Relaxed surfaces of In2Ca3O6 (Pbam)

Miller indices refer to the conventional cell with roughly a = 10.9 Å, b = 16.6 Å, c = 3.2 Å. A slab's termination, or an adsorbate's site, needn't be the most stable one. Unless it was free, the lattice is the bulk crystal's, which may come from another functional.

A (130) slab (36 Ca, 24 In and 72 O atoms), relaxed in r2SCAN with the first 63 atoms held:
132
Lattice="3.214 0 0 0 36.8516 0 0 0 30.1982" pbc="T T F"
O 1.607 8.114 12.2
O 1.607 17.587 12.335
Ca 0 25.562 12.301
In 0 28.862 12.277
O 0 5.032 12.452
O 1.607 11.186 12.472
O 1.607 14.094 12.521
In 0 19.067 12.484
O 1.607 2.307 12.57
O 1.607 20.732 12.57
O 1.607 27.371 12.619
In 0 22.398 12.656
O 1.607 30.278 12.668
O 0 36.432 12.688
Ca 0 15.903 12.839
O 1.607 23.878 12.805
In 0 12.602 12.863
O 1.607 33.351 12.94
Ca 0 9.445 13.466
Ca 1.607 6.279 13.681
In 0 3.365 13.859
Ca 1.607 0.338 14.204
In 0 33.961 14.344
O 0 19.052 14.613
O 1.607 16.138 14.831
O 0 22.256 14.833
O 0 12.742 14.946
O 1.607 4.364 14.961
O 0 7.201 15.041
O 0 25.627 15.041
Ca 1.607 27.269 14.975
Ca 1.607 30.668 14.957
O 0 1.661 15.136
O 1.607 10.039 15.121
Ca 1.607 20.586 15.124
Ca 1.607 23.986 15.106
O 0 28.998 15.248
O 1.607 35.116 15.251
O 0 32.202 15.468
In 0 17.293 15.738
Ca 1.607 14.064 15.877
In 0 11.037 16.222
Ca 1.607 8.123 16.4
Ca 0 4.958 16.615
O 1.607 17.904 17.141
In 0 1.8 17.218
Ca 0 35.351 17.242
O 1.607 27.377 17.276
O 0 14.822 17.393
O 1.607 20.976 17.414
In 0 28.856 17.425
O 1.607 12.096 17.511
O 1.607 23.884 17.462
O 1.607 30.522 17.511
O 1.607 0.309 17.561
O 1.607 3.216 17.609
O 0 9.37 17.63
In 0 32.188 17.598
O 1.607 33.667 17.747
In 0 22.392 17.805
Ca 0 25.693 17.781
O 1.607 6.289 17.882
Ca 0 19.234 18.408
O 1.607 1.422 7.597
O 1.607 4.37 7.607
O 0 32.116 7.671
In 0 2.848 7.88
O 1.607 23.148 8.146
Ca 0 5.894 8.248
Ca 1.607 33.317 8.557
Ca 0 36.815 8.673
In 0 30.585 8.971
In 0 23.833 9.129
O 0 9.368 9.617
Ca 1.607 27.258 9.638
O 0 34.747 9.624
O 1.607 6.412 9.769
O 0 3.046 9.983
Ca 1.607 20.882 10.031
O 0 25.75 10.004
Ca 1.607 10.917 10.147
Ca 1.607 17.433 10.089
O 0 12.574 10.184
Ca 1.607 14.156 10.224
O 0 28.789 10.157
O 1.607 31.607 10.15
O 1.607 0.401 10.251
O 0 15.887 10.254
O 0 19.233 10.263
O 0 22.354 10.596
In 0 7.759 10.764
Ca 1.607 4.338 10.975
Ca 1.607 35.247 11.343
In 0 1.348 11.358
Ca 0 31.937 11.833
In 3.213 13.097 18.73
Ca 1.606 16.03 18.762
In 3.213 6.946 19.248
Ca 1.605 10.138 19.179
O 0.001 28.932 19.444
O 0.009 35.388 19.719
Ca 1.589 3.624 19.834
O 1.606 14.027 19.832
O 3.21 22.528 19.81
O 0.002 32.048 19.807
Ca 1.623 0.149 20.005
O 1.609 19.614 19.987
Ca 1.612 33.776 19.999
O 0.002 1.962 20.098
O 3.212 11.425 20.082
O 3.211 25.558 20.106
O 1.605 8.034 20.219
Ca 1.608 30.295 20.161
O 3.184 5.171 20.34
O 3.213 16.515 20.428
Ca 1.603 23.846 20.637
In 0.001 27.427 20.944
In 3.203 20.878 21.344
Ca 3.212 14.446 21.429
Ca 1.604 17.981 21.504
O 1.608 28.361 21.769
O 1.596 22.043 22.034
Ca 3.206 8.361 22.179
In 3.209 11.534 22.201
In 0.076 1.915 22.27
O 1.693 0.685 22.388
In 3.15 5.228 22.437
O 1.453 3.643 22.481
O 1.599 10.037 22.464
O 1.603 12.975 22.47
O 3.211 19.11 22.462
O 1.568 6.577 22.831
